Relaxed structures from a DFT study of Zn on Ga's site at the Ga core of the 30° Shockley partial in GaAs (F-43m)

They can include metastable forms and reference structures, such as a clean host or a free molecule. Learned potentials proposed many of the starting structures, and made any amorphous part.

The defect in the dipole's cell (As288Ga287Zn, charge -1), relaxed in r2SCAN:
576
Lattice="21.4436 -19.6645 0.9696 20.3312 19.6645 -0.8532 0 0 16.0337" pbc="T T T"
As 12.496 9.414 -0.366
Ga 28.724 10.222 -0.286
As 17.198 6.133 -0.185
As 24.154 6.119 -0.153
Ga 19.519 6.942 -0.152
Ga 26.461 6.932 -0.205
As 19.49 9.394 -0.165
As 26.427 9.385 -0.209
Ga 14.834 10.219 -0.231
Ga 21.806 10.207 -0.158
As 14.859 12.672 -0.206
Ga 17.264 3.683 -0.12
Ga 24.223 3.666 -0.099
As 21.806 12.661 -0.123
Ga 17.187 13.49 -0.13
Ga 24.114 13.477 -0.15
As 24.137 15.932 -0.075
Ga 22.029 0.396 0.043
As 17.259 15.945 -0.044
Ga 19.582 16.775 -0.015
As 12.969 -0.454 0.141
Ga 15.215 0.416 0.052
Ga 26.861 -2.862 0.232
Ga 12.987 -2.915 0.287
As 31.654 -3.578 0.377
Ga 10.729 -6.304 0.471
Ga 31.632 -6.056 0.479
As 10.757 -3.894 0.476
As 8.392 -7.007 0.596
Ga 6.099 -2.9 0.721
Ga 34.032 -2.819 0.842
As 6.14 -0.425 0.861
Ga 3.901 0.443 0.968
As 41.224 -0.425 1.103
Ga 38.929 0.406 1.157
As 4.219 2.886 1.204
As 34.175 -0.368 1.278
Ga 6.58 3.691 1.266
As 6.637 6.148 1.367
Ga 34.491 3.749 1.511
As 34.524 6.193 1.54
Ga 8.982 6.937 1.554
Ga 11.333 10.263 1.612
As 11.428 2.813 1.681
As 32.193 2.989 1.675
As 13.691 6.134 1.719
Ga 29.91 6.994 1.674
As 29.891 9.435 1.696
As 9.583 -0.619 1.764
Ga 13.744 3.679 1.796
Ga 27.685 3.672 1.848
As 27.624 6.131 1.791
Ga 16.021 6.946 1.805
As 16.005 9.399 1.785
As 22.963 9.387 1.842
Ga 18.329 10.213 1.839
Ga 25.272 10.2 1.804
As 25.264 12.652 1.835
As 18.435 2.856 1.908
As 25.385 2.852 1.909
Ga 20.749 3.669 1.919
As 20.683 6.121 1.861
Ga 22.996 6.934 1.852
As 18.343 12.668 1.875
Ga 20.661 13.486 1.894
As 23.221 -0.422 2.046
As 30.048 -0.412 1.952
Ga 25.525 0.398 2.007
As 20.714 15.942 1.98
Ga 23.027 16.774 1.96
As 16.278 -0.414 2.112
Ga 11.766 0.4 2.075
Ga 18.577 0.408 2.067
As 18.73 -16.791 2.212
Ga 21.039 -15.96 2.178
As 21.042 -3.686 2.189
Ga 16.408 -2.867 2.216
Ga 23.356 -2.873 2.19
As 21.105 -13.503 2.252
Ga 16.497 -12.67 2.314
Ga 23.424 -12.684 2.261
As 16.5 -10.218 2.337
As 23.449 -10.227 2.288
Ga 18.809 -9.406 2.291
Ga 25.774 -9.412 2.33
As 18.787 -6.953 2.273
As 25.769 -6.956 2.302
Ga 21.1 -6.139 2.256
As 14.115 -3.702 2.307
As 28.056 -3.678 2.278
Ga 30.386 -2.827 2.305
Ga 14.154 -6.157 2.353
Ga 28.097 -6.133 2.371
Ga 9.556 -3.008 2.408
Ga 32.183 0.643 2.373
As 30.451 -10.253 2.479
Ga 11.875 -9.44 2.469
As 11.86 -6.997 2.497
As 32.797 -6.928 2.527
Ga 7.234 -6.201 2.615
As 7.252 -3.756 2.67
Ga 7.494 0.417 2.747
Ga 35.143 -6.146 2.754
As 35.194 -3.69 2.847
Ga 37.549 -2.895 2.939
As 2.833 -0.425 2.978
Ga 0.546 0.418 3.038
As 37.793 -0.439 3.15
Ga 35.506 0.359 3.245
As 7.796 2.831 3.259
As 35.617 2.853 3.464
Ga 10.17 3.592 3.607
As 10.165 6.076 3.592
Ga 33.378 6.988 3.565
As 12.497 9.409 3.646
Ga 31.088 3.84 3.689
As 31.05 6.257 3.681
Ga 12.495 6.937 3.697
Ga 28.736 10.223 3.72
As 14.928 2.855 3.844
As 28.844 2.855 3.841
As 17.193 6.122 3.825
Ga 26.468 6.944 3.8
As 19.493 9.391 3.844
As 26.433 9.397 3.798
Ga 14.831 10.222 3.775
As 14.85 12.681 3.804
As 21.92 2.851 3.933
Ga 17.256 3.67 3.893
Ga 24.224 3.667 3.908
As 24.161 6.121 3.854
Ga 19.515 6.937 3.858
Ga 21.81 10.208 3.851
As 21.82 12.665 3.885
Ga 17.181 13.487 3.882
Ga 24.132 13.486 3.858
As 24.185 15.946 3.931
Ga 22.064 0.4 4.041
Ga 28.921 0.372 3.979
As 17.237 15.943 3.977
Ga 19.562 16.772 3.997
As 19.767 -0.418 4.062
As 26.631 -0.425 4.055
Ga 15.057 0.412 4.086
As 22.183 -16.784 4.176
Ga 17.577 -15.968 4.234
Ga 24.51 -15.952 4.185
As 17.575 -3.69 4.216
As 24.532 -3.692 4.216
Ga 19.877 -2.87 4.183
Ga 26.855 -2.87 4.249
As 12.732 -0.433 4.198
As 17.638 -13.506 4.301
As 24.583 -13.497 4.269
Ga 19.947 -12.685 4.265
Ga 26.915 -12.682 4.331
As 19.964 -10.227 4.292
As 26.951 -10.221 4.349
Ga 22.28 -9.411 4.288
As 15.326 -6.963 4.341
As 22.265 -6.956 4.269
Ga 17.629 -6.142 4.279
Ga 24.587 -6.145 4.291
Ga 12.939 -2.882 4.3
As 13.048 -10.24 4.44
Ga 15.347 -9.412 4.353
As 29.301 -6.93 4.404
As 31.662 -3.582 4.395
Ga 29.287 -9.402 4.456
Ga 10.67 -6.14 4.488
Ga 31.636 -6.063 4.495
As 10.636 -3.66 4.501
As 8.383 -6.992 4.605
Ga 6.17 -2.901 4.723
As 6.417 -0.437 4.818
Ga 34.047 -2.849 4.854
Ga 4.089 0.416 4.94
Ga 32.26 0.642 4.859
As 41.152 -0.426 5.132
Ga 38.86 0.409 5.208
As 4.248 2.874 5.203
As 34.384 -0.435 5.283
Ga 6.595 3.68 5.26
As 6.647 6.141 5.364
Ga 34.512 3.746 5.49
As 34.533 6.19 5.547
As 32.229 2.969 5.639
Ga 8.987 6.936 5.556
Ga 11.331 10.262 5.623
As 11.385 2.789 5.713
As 13.678 6.116 5.733
Ga 29.904 7.001 5.711
As 29.889 9.44 5.715
Ga 13.724 3.654 5.814
Ga 27.676 3.676 5.829
As 27.618 6.134 5.799
Ga 16.013 6.935 5.811
As 16.001 9.39 5.788
Ga 18.327 10.207 5.844
Ga 25.27 10.195 5.814
As 30.246 -0.356 5.949
As 18.44 2.856 5.916
As 25.378 2.851 5.919
Ga 20.753 3.669 5.926
As 20.684 6.121 5.868
Ga 22.997 6.932 5.858
As 22.962 9.384 5.851
As 25.258 12.646 5.851
As 18.346 12.662 5.879
Ga 20.663 13.485 5.897
Ga 18.595 0.407 6.04
Ga 25.488 0.397 6.047
As 20.721 15.941 5.976
Ga 23.033 16.779 5.952
As 16.302 -0.42 6.059
As 23.194 -0.425 6.073
As 18.714 -16.79 6.225
Ga 21.028 -15.959 6.19
As 21.037 -3.688 6.202
Ga 16.41 -2.872 6.209
Ga 23.35 -2.876 6.2
As 21.099 -13.502 6.262
Ga 16.502 -12.67 6.321
Ga 23.418 -12.677 6.271
As 16.501 -10.218 6.349
As 23.449 -10.221 6.296
Ga 18.809 -9.406 6.302
Ga 25.776 -9.405 6.341
As 18.785 -6.953 6.287
As 25.776 -6.948 6.311
Ga 14.159 -6.161 6.346
Ga 21.097 -6.141 6.267
As 14.118 -3.708 6.285
As 28.078 -3.659 6.285
Ga 30.413 -2.791 6.324
Ga 11.625 0.388 6.271
Ga 11.875 -9.444 6.443
As 11.863 -7.002 6.438
Ga 28.108 -6.12 6.382
As 30.452 -10.255 6.487
As 32.792 -6.93 6.543
Ga 7.227 -6.213 6.635
Ga 9.523 -3.006 6.626
As 7.226 -3.773 6.717
Ga 35.136 -6.146 6.776
As 35.174 -3.69 6.876
As 2.87 -0.417 6.916
Ga 7.349 0.437 6.948
Ga 37.525 -2.885 6.963
Ga 0.577 0.417 6.997
As 37.704 -0.422 7.208
As 9.516 -0.613 7.256
As 7.757 2.856 7.288
Ga 35.404 0.433 7.354
As 35.598 2.896 7.487
Ga 10.147 3.609 7.63
As 10.155 6.086 7.604
Ga 33.371 6.992 7.57
Ga 31.09 3.721 7.679
As 31.07 6.177 7.679
Ga 12.49 6.941 7.706
As 12.495 9.41 7.655
Ga 28.723 10.223 7.731
As 28.817 2.877 7.84
As 17.197 6.133 7.833
Ga 26.46 6.933 7.812
As 26.427 9.385 7.808
Ga 14.834 10.215 7.779
As 14.858 12.667 7.807
Ga 29.011 0.429 7.923
As 21.915 2.848 7.944
As 14.949 2.854 7.851
Ga 17.263 3.683 7.898
Ga 24.222 3.666 7.919
As 24.153 6.119 7.865
Ga 19.518 6.942 7.866
As 19.49 9.394 7.854
Ga 21.806 10.206 7.859
As 21.805 12.661 7.896
Ga 17.186 13.489 7.884
Ga 24.114 13.477 7.868
As 24.137 15.931 7.943
As 26.704 -0.414 8.032
As 17.254 15.942 7.974
Ga 19.579 16.773 7.998
As 19.725 -0.417 8.08
Ga 15.215 0.416 8.069
Ga 22.029 0.396 8.061
As 22.19 -16.786 8.175
Ga 24.517 -15.956 8.183
As 17.559 -3.685 8.227
As 24.536 -3.687 8.22
Ga 19.865 -2.868 8.192
Ga 26.858 -2.864 8.249
As 12.969 -0.454 8.158
Ga 17.575 -15.965 8.253
As 17.636 -13.505 8.313
As 24.586 -13.501 8.268
Ga 19.945 -12.685 8.277
Ga 26.92 -12.693 8.332
As 19.966 -10.228 8.301
Ga 22.282 -9.41 8.298
As 22.269 -6.955 8.276
Ga 17.617 -6.139 8.289
Ga 24.59 -6.141 8.298
Ga 12.987 -2.915 8.305
As 13.026 -10.221 8.448
As 26.951 -10.23 8.355
Ga 15.335 -9.412 8.362
As 15.31 -6.959 8.352
As 29.296 -6.934 8.415
As 31.646 -3.582 8.415
Ga 29.284 -9.406 8.465
Ga 10.729 -6.304 8.488
Ga 31.629 -6.061 8.512
As 10.757 -3.895 8.494
As 8.392 -7.007 8.614
Ga 6.098 -2.9 8.738
Ga 34.022 -2.828 8.897
As 6.139 -0.425 8.878
Ga 3.9 0.442 8.986
As 41.219 -0.426 9.119
Ga 38.923 0.402 9.192
As 4.218 2.885 9.222
As 34.174 -0.378 9.319
Ga 6.578 3.689 9.283
As 6.636 6.146 9.384
Ga 34.489 3.744 9.529
As 34.524 6.188 9.555
Ga 8.981 6.937 9.571
Ga 11.329 10.269 9.631
As 11.428 2.813 9.699
As 32.191 2.983 9.694
As 13.69 6.135 9.737
Ga 29.91 6.994 9.689
As 29.891 9.434 9.711
As 9.582 -0.62 9.782
Ga 13.744 3.68 9.813
As 27.623 6.131 9.807
Ga 16.019 6.951 9.822
As 16 9.405 9.802
Ga 25.271 10.2 9.821
As 18.435 2.857 9.926
As 25.385 2.851 9.926
Ga 20.749 3.67 9.936
Ga 27.684 3.673 9.866
As 20.682 6.122 9.878
Ga 22.995 6.934 9.87
As 22.962 9.387 9.86
Ga 18.325 10.217 9.855
As 18.337 12.671 9.894
As 25.263 12.652 9.853
Ga 20.655 13.487 9.911
As 30.051 -0.426 9.976
Ga 25.526 0.396 10.026
As 20.707 15.943 9.997
Ga 23.02 16.773 9.977
As 16.278 -0.414 10.129
As 23.221 -0.422 10.063
Ga 11.765 0.4 10.092
Ga 18.577 0.408 10.085
As 18.727 -16.794 10.231
Ga 21.036 -15.962 10.195
As 21.041 -3.687 10.205
Ga 16.409 -2.867 10.232
Ga 23.355 -2.874 10.205
As 21.103 -13.506 10.269
Ga 16.495 -12.672 10.332
Ga 23.422 -12.687 10.278
As 23.446 -10.23 10.305
Ga 18.808 -9.407 10.308
Ga 25.77 -9.415 10.347
As 18.787 -6.953 10.29
As 25.762 -6.96 10.319
Ga 21.099 -6.139 10.272
As 14.116 -3.702 10.324
As 28.041 -3.683 10.289
As 16.5 -10.22 10.353
Ga 14.155 -6.157 10.369
Ga 28.089 -6.136 10.391
Ga 9.555 -3.008 10.425
Ga 30.371 -2.849 10.358
Ga 32.179 0.64 10.412
As 30.45 -10.255 10.498
Ga 11.875 -9.441 10.485
As 11.861 -6.997 10.513
As 32.797 -6.927 10.551
Ga 7.233 -6.201 10.633
As 7.251 -3.756 10.688
Ga 35.144 -6.123 10.759
Ga 7.493 0.417 10.764
As 35.171 -3.695 10.878
Ga 37.508 -2.909 10.948
As 2.83 -0.426 10.994
Ga 0.542 0.415 11.056
As 37.778 -0.447 11.172
Ga 35.493 0.362 11.31
As 7.795 2.83 11.276
As 35.618 2.861 11.481
Ga 10.169 3.593 11.624
As 10.164 6.077 11.609
Ga 33.379 6.989 11.58
Ga 31.086 3.843 11.705
As 31.05 6.26 11.696
Ga 12.493 6.942 11.714
As 12.495 9.414 11.663
Ga 28.737 10.222 11.736
As 17.191 6.127 11.842
Ga 26.468 6.944 11.817
As 26.433 9.397 11.815
Ga 14.827 10.238 11.793
As 14.838 12.694 11.823
As 14.928 2.857 11.861
As 21.92 2.851 11.95
As 28.844 2.856 11.857
Ga 17.255 3.674 11.91
Ga 24.224 3.666 11.925
As 24.162 6.121 11.871
Ga 19.514 6.94 11.875
As 19.49 9.394 11.861
Ga 21.807 10.21 11.868
As 21.816 12.667 11.902
Ga 17.168 13.497 11.9
Ga 24.128 13.486 11.875
As 24.18 15.946 11.948
Ga 28.926 0.373 11.996
As 17.22 15.95 11.993
Ga 19.545 16.77 12.013
As 19.768 -0.418 12.079
As 26.634 -0.426 12.072
Ga 15.057 0.413 12.103
Ga 22.064 0.4 12.058
As 22.181 -16.786 12.193
Ga 24.507 -15.955 12.202
As 17.576 -3.689 12.233
As 24.528 -3.693 12.233
Ga 19.879 -2.87 12.2
As 12.733 -0.433 12.215
Ga 17.574 -15.964 12.253
As 17.639 -13.503 12.319
As 24.58 -13.5 12.285
Ga 19.947 -12.684 12.282
Ga 26.912 -12.685 12.347
As 19.963 -10.227 12.309
Ga 22.279 -9.411 12.305
As 22.263 -6.957 12.286
Ga 17.63 -6.141 12.296
Ga 24.585 -6.146 12.308
Ga 12.94 -2.882 12.316
Ga 26.85 -2.873 12.265
As 26.946 -10.227 12.365
Ga 15.348 -9.411 12.369
As 15.326 -6.962 12.358
As 29.293 -6.94 12.418
As 31.659 -3.578 12.388
As 13.048 -10.239 12.456
Ga 29.279 -9.405 12.473
Ga 10.67 -6.141 12.505
Ga 31.613 -6.035 12.502
As 10.637 -3.66 12.517
As 8.383 -6.993 12.621
Ga 6.167 -2.902 12.74
As 6.415 -0.437 12.835
Zn 34.019 -2.848 12.869
Ga 32.29 0.65 12.898
Ga 4.087 0.416 12.956
As 41.148 -0.428 13.149
Ga 38.854 0.401 13.226
As 4.247 2.873 13.219
As 34.38 -0.448 13.322
Ga 6.594 3.68 13.277
As 6.647 6.141 13.38
Ga 34.513 3.754 13.506
As 34.533 6.197 13.564
Ga 8.987 6.939 13.572
Ga 11.331 10.28 13.636
As 11.385 2.79 13.73
As 32.227 2.983 13.656
As 13.678 6.118 13.749
Ga 29.905 7.002 13.727
As 29.889 9.441 13.732
Ga 13.724 3.656 13.83
Ga 27.677 3.677 13.845
As 27.619 6.135 13.816
Ga 16.011 6.941 13.829
As 15.998 9.397 13.806
Ga 25.27 10.195 13.831
As 18.441 2.857 13.931
As 25.379 2.851 13.935
Ga 20.753 3.67 13.943
As 20.684 6.122 13.884
Ga 22.997 6.933 13.874
As 22.961 9.385 13.867
Ga 18.324 10.212 13.862
As 25.257 12.646 13.867
As 18.34 12.667 13.895
Ga 20.659 13.487 13.914
As 30.253 -0.355 13.961
As 20.715 15.943 13.991
Ga 23.028 16.779 13.969
As 16.303 -0.419 14.076
As 23.195 -0.425 14.09
Ga 18.596 0.408 14.056
Ga 25.489 0.396 14.062
As 18.712 -16.793 14.242
Ga 21.024 -15.96 14.207
As 21.038 -3.687 14.22
Ga 16.41 -2.871 14.226
Ga 23.351 -2.875 14.218
As 21.099 -13.502 14.279
Ga 16.502 -12.665 14.338
Ga 23.417 -12.678 14.288
As 23.448 -10.222 14.314
Ga 18.81 -9.404 14.319
As 18.786 -6.951 14.304
As 25.773 -6.949 14.328
Ga 21.098 -6.14 14.285
As 14.118 -3.707 14.301
As 28.069 -3.659 14.303
Ga 30.406 -2.8 14.299
Ga 11.625 0.389 14.288
As 16.502 -10.214 14.366
Ga 25.775 -9.406 14.357
Ga 14.16 -6.16 14.363
Ga 28.104 -6.119 14.393
As 30.454 -10.252 14.502
Ga 11.876 -9.444 14.459
As 11.864 -7.002 14.454
As 32.796 -6.914 14.546
Ga 9.522 -3.006 14.642
Ga 7.227 -6.214 14.651
As 7.225 -3.773 14.733
Ga 35.139 -6.108 14.804
As 35.172 -3.669 14.876
As 2.87 -0.417 14.933
Ga 37.5 -2.89 14.989
Ga 0.577 0.417 15.01
Ga 7.349 0.437 14.965
As 37.695 -0.42 15.227
As 9.516 -0.612 15.272
Ga 35.397 0.464 15.33
As 7.758 2.857 15.304
As 35.603 2.917 15.507
Ga 10.148 3.611 15.646
As 10.155 6.088 15.62
Ga 33.372 6.995 15.587
Ga 31.09 3.728 15.693
As 31.07 6.182 15.698
Ga 12.49 6.944 15.722
Ga 29.011 0.43 15.921
As 14.949 2.855 15.867
As 28.818 2.879 15.856
As 26.704 -0.412 16.049
As 21.916 2.849 15.961
As 19.725 -0.417 16.097
As 22.191 -16.786 16.191
Ga 24.517 -15.955 16.199
As 17.56 -3.684 16.244
As 24.538 -3.685 16.241
Ga 19.866 -2.868 16.21
Ga 17.579 -15.957 16.267
As 17.639 -13.498 16.329
As 24.587 -13.5 16.285
Ga 19.948 -12.681 16.293
Ga 26.92 -12.692 16.349
As 19.968 -10.225 16.318
Ga 22.283 -9.408 16.315
As 22.27 -6.954 16.294
Ga 17.618 -6.138 16.306
Ga 24.592 -6.14 16.315
As 26.952 -10.228 16.371
Ga 15.336 -9.41 16.379
As 15.311 -6.957 16.37
As 29.299 -6.931 16.428
As 13.027 -10.218 16.465
Ga 29.286 -9.403 16.478
